Relaxed crystal structures

Sr4AuZn3 (Pmm2), relaxed in r2SCAN:
{"group": "Pmm2", "cell": {"a": 4.613, "b": 4.557, "c": 11.739}, "sites": [["Sr", "1a", 0, 0, 0], ["Sr", "1b", 0, 0.5, 0.2901], ["Sr", "1c", 0.5, 0, 0.5084], ["Sr", "1d", 0.5, 0.5, 0.7902], ["Au", "1a", 0, 0, 0.7094], ["Zn", "1b", 0, 0.5, 0.5903], ["Zn", "1c", 0.5, 0, 0.2007], ["Zn", "1d", 0.5, 0.5, 0.0914]]}

Ca4AuCd3 (P4/mmm), relaxed in r2SCAN:
{"group": "P4/mmm", "cell": {"a": 3.753, "c": 15.113}, "sites": [["Ca", "2g", 0, 0, 0.1134], ["Ca", "2g", 0, 0, 0.3722], ["Au", "1c", 0.5, 0.5, 0], ["Cd", "1d", 0.5, 0.5, 0.5], ["Cd", "2h", 0.5, 0.5, 0.2454]]}

Sr4AuZn3 (P4/mmm), relaxed in r2SCAN:
{"group": "P4/mmm", "cell": {"a": 3.861, "c": 15.468}, "sites": [["Sr", "2g", 0, 0, 0.1209], ["Sr", "2g", 0, 0, 0.3742], ["Au", "1c", 0.5, 0.5, 0], ["Zn", "1d", 0.5, 0.5, 0.5], ["Zn", "2h", 0.5, 0.5, 0.2501]]}

Ca4AuZn3 (Pmm2), relaxed in r2SCAN:
{"group": "Pmm2", "cell": {"a": 4.237, "b": 4.393, "c": 11.143}, "sites": [["Ca", "1a", 0, 0, 0], ["Ca", "1b", 0, 0.5, 0.2941], ["Ca", "1c", 0.5, 0, 0.5078], ["Ca", "1d", 0.5, 0.5, 0.7927], ["Au", "1a", 0, 0, 0.7164], ["Zn", "1b", 0, 0.5, 0.5841], ["Zn", "1c", 0.5, 0, 0.2104], ["Zn", "1d", 0.5, 0.5, 0.0871]]}

Sr4AuCd3 (Pmm2), relaxed in r2SCAN:
{"group": "Pmm2", "cell": {"a": 4.578, "b": 4.841, "c": 12.244}, "sites": [["Sr", "1a", 0, 0, 0], ["Sr", "1b", 0, 0.5, 0.3032], ["Sr", "1c", 0.5, 0, 0.5233], ["Sr", "1d", 0.5, 0.5, 0.7954], ["Au", "1a", 0, 0, 0.7249], ["Cd", "1b", 0, 0.5, 0.5922], ["Cd", "1c", 0.5, 0, 0.2246], ["Cd", "1d", 0.5, 0.5, 0.0841]]}

Ca4AuCd3 (Pmm2), relaxed in r2SCAN:
{"group": "Pmm2", "cell": {"a": 4.045, "b": 4.78, "c": 11.794}, "sites": [["Ca", "1a", 0, 0, 0], ["Ca", "1b", 0, 0.5, 0.3127], ["Ca", "1c", 0.5, 0, 0.5272], ["Ca", "1d", 0.5, 0.5, 0.802], ["Au", "1a", 0, 0, 0.7332], ["Cd", "1b", 0, 0.5, 0.5913], ["Cd", "1c", 0.5, 0, 0.2334], ["Cd", "1d", 0.5, 0.5, 0.0859]]}

Ca4AuZn3 (P4/mmm), relaxed in r2SCAN:
{"group": "P4/mmm", "cell": {"a": 3.643, "c": 14.544}, "sites": [["Ca", "2g", 0, 0, 0.1217], ["Ca", "2g", 0, 0, 0.3747], ["Au", "1c", 0.5, 0.5, 0], ["Zn", "1d", 0.5, 0.5, 0.5], ["Zn", "2h", 0.5, 0.5, 0.2507]]}

Sr4AuCd3 (P4/mmm), relaxed in r2SCAN:
{"group": "P4/mmm", "cell": {"a": 3.96, "c": 16.025}, "sites": [["Sr", "2g", 0, 0, 0.1144], ["Sr", "2g", 0, 0, 0.3722], ["Au", "1c", 0.5, 0.5, 0], ["Cd", "1d", 0.5, 0.5, 0.5], ["Cd", "2h", 0.5, 0.5, 0.2456]]}

Sr4Mg3Au (P4/mmm), relaxed in r2SCAN:
{"group": "P4/mmm", "cell": {"a": 4.018, "c": 16.902}, "sites": [["Sr", "2g", 0, 0, 0.1058], ["Sr", "2g", 0, 0, 0.3694], ["Au", "1c", 0.5, 0.5, 0], ["Mg", "1d", 0.5, 0.5, 0.5], ["Mg", "2h", 0.5, 0.5, 0.2406]]}
